Relaxed crystal structures

BN (P63/mmc), relaxed in PBE:
{"group": "P6_3/mmc", "cell": {"a": 2.512, "c": 8.56}, "sites": [["B", "2c", "1/3", "2/3", 0.25], ["N", "2d", "1/3", "2/3", 0.75]]}

LiSi2N3 (Cc), relaxed in PBE:
{"group": "Cc", "cell": {"a": 9.226, "b": 5.302, "c": 5.605, "beta": 121.65}, "sites": [["Li", "4a", 0.995, 0.0794, 0.99], ["Si", "4a", 0.321, 0.0671, -0.0028], ["Si", "4a", 0.6582, 0.0902, 0.0118], ["N", "4a", 0.1473, 0.1133, 0.3948], ["N", "4a", 0.451, 0.0383, 0.3699], ["N", "4a", 0.7619, 0.1093, 0.39]]}

LiSi2BN4 (Pc), relaxed in PBE:
{"group": "Pn", "cell": {"a": 5.764, "b": 5.052, "c": 4.68, "beta": 89.96}, "sites": [["Li", "2a", 0.625, 0.8351, 0], ["B", "2a", 0.8713, 0.3397, 0.0147], ["Si", "2a", 0.1238, 0.8255, 0.0089], ["Si", "2a", 0.3724, 0.3465, 0.0101], ["N", "2a", 0.1383, 0.7865, 0.3826], ["N", "2a", 0.3939, 0.3709, 0.3849], ["N", "2a", 0.6117, 0.8354, 0.4297], ["N", "2a", 0.8539, 0.3421, 0.3514]]}

LiBeBN2 (P42/m), relaxed in PBE:
{"group": "P4_2/m", "cell": {"a": 4.386, "c": 4.739}, "sites": [["Be", "2e", 0, 0, 0.25], ["Li", "2f", 0.5, 0.5, 0.25], ["B", "2c", 0, 0.5, 0], ["N", "4j", 0.1741, 0.2495, 0]]}

LiBeBN2 (P-421m), relaxed in PBE:
{"group": "P-42_1m", "cell": {"a": 4.243, "c": 5.006}, "sites": [["Be", "2a", 0, 0, 0], ["Li", "2b", 0, 0, 0.5], ["B", "2c", 0, 0.5, 0.2042], ["N", "4e", 0.2232, 0.7232, 0.202]]}
